Relaxed point defects in MgAu14In (Amm2)

Each is one defect in a periodic cell, named by the atoms that it adds and removes. Nearby atoms may have rearranged, and its site needn't be the most stable one. Unless it was free, the lattice is the bulk crystal's, which may come from another functional.

One Au vacancy (Au41In3Mg3), relaxed in r2SCAN:
47
Lattice="9.3186 0 0 0 -9.5996 -4.7778 0 -19.1992 -19.1112" pbc="T T T"
Au 2.321 -25.681 -22.16
Au 7.008 -25.587 -22.176
Au 4.636 -24.008 -21.46
Au 0.015 -24.032 -21.45
Au 2.271 -24.069 -19.696
Au 7.037 -24.074 -19.719
Au 2.282 -20.657 -19.696
Au 7.017 -20.702 -19.71
Au 4.652 -22.423 -19.098
In 0.008 -22.281 -19.149
Au 4.64 -19.199 -19.056
Mg 2.341 -19.199 -17.283
Au 7.045 -19.199 -17.309
Au 0.016 -20.778 -16.708
Au 4.67 -20.806 -16.701
Au 0.016 -17.62 -16.708
Au 4.67 -17.592 -16.701
Au 2.313 -17.552 -14.937
Au 7.019 -17.529 -14.939
In 0.003 -19.199 -14.375
Au 4.656 -19.199 -14.339
Mg 0.005 -16.008 -14.272
Au 4.653 -15.973 -14.278
Au 7.008 -12.811 -12.621
Au 2.321 -12.717 -12.605
Au 2.272 -15.998 -12.501
Au 7.045 -15.994 -12.517
Au 0.015 -14.366 -11.894
Au 4.636 -14.39 -11.904
Au 7.037 -14.324 -10.164
Au 7.019 -11.269 -10.161
Au 2.313 -11.246 -10.159
Au 2.271 -14.329 -10.141
Mg 0.005 -12.79 -9.494
Au 4.653 -12.825 -9.5
Au 2.358 -9.599 -7.807
Au 6.951 -9.599 -7.814
Au 4.658 -11.229 -7.148
Au 9.312 -11.095 -7.128
Au 9.312 -8.103 -7.128
Au 4.658 -7.969 -7.148
Au 2.282 -8.141 -5.363
Au 7.017 -8.097 -5.376
In 0.008 -6.517 -4.816
Au 4.652 -6.376 -4.765
Au 7.045 -3.204 -2.961
Au 2.272 -3.2 -2.946

One In vacancy (Au42In2Mg3), relaxed in r2SCAN:
47
Lattice="9.3186 0 0 0 -9.5996 -4.7778 0 -19.1992 -19.1112" pbc="T T T"
Au 2.304 -25.634 -22.056
Au 7.015 -25.634 -22.056
Au 0 -24.011 -21.498
Au 2.283 -23.989 -19.716
Au 7.036 -23.989 -19.716
Au 2.278 -20.779 -19.722
Au 7.041 -20.779 -19.722
In 0 -22.365 -19.122
Au 4.659 -22.408 -19.081
Au 2.321 -19.199 -17.333
Au 6.997 -19.199 -17.333
Au 4.659 -20.792 -16.724
Au 4.659 -17.606 -16.724
Au 0 -20.665 -16.635
Au 0 -17.734 -16.635
Au 2.258 -17.664 -14.909
Au 7.061 -17.664 -14.909
Mg 0 -16.079 -14.389
Au 4.659 -15.962 -14.345
Au 2.259 -16.017 -12.606
Au 7.059 -16.017 -12.606
Au 2.304 -12.764 -12.501
Au 7.015 -12.764 -12.501
Au 0 -14.387 -11.943
Au 4.659 -14.426 -11.937
Au 2.283 -14.409 -10.161
Au 7.036 -14.409 -10.161
Au 2.258 -11.135 -10.131
Au 7.061 -11.135 -10.131
Au 4.659 -12.837 -9.567
Mg 0 -12.72 -9.611
Au 4.659 -9.6 -9.539
Au 2.331 -9.6 -7.77
Au 6.988 -9.6 -7.77
Au 0 -11.112 -7.282
Au 0 -8.088 -7.282
Au 4.659 -11.262 -7.174
Au 4.659 -7.937 -7.174
Au 2.278 -8.02 -5.389
Au 7.041 -8.02 -5.389
Mg 0 -9.6 -4.822
Au 4.659 -9.6 -4.814
In 0 -6.434 -4.788
Au 4.659 -6.391 -4.748
Au 2.259 -3.183 -3.051
Au 7.059 -3.183 -3.051
Au 4.659 -4.773 -2.382
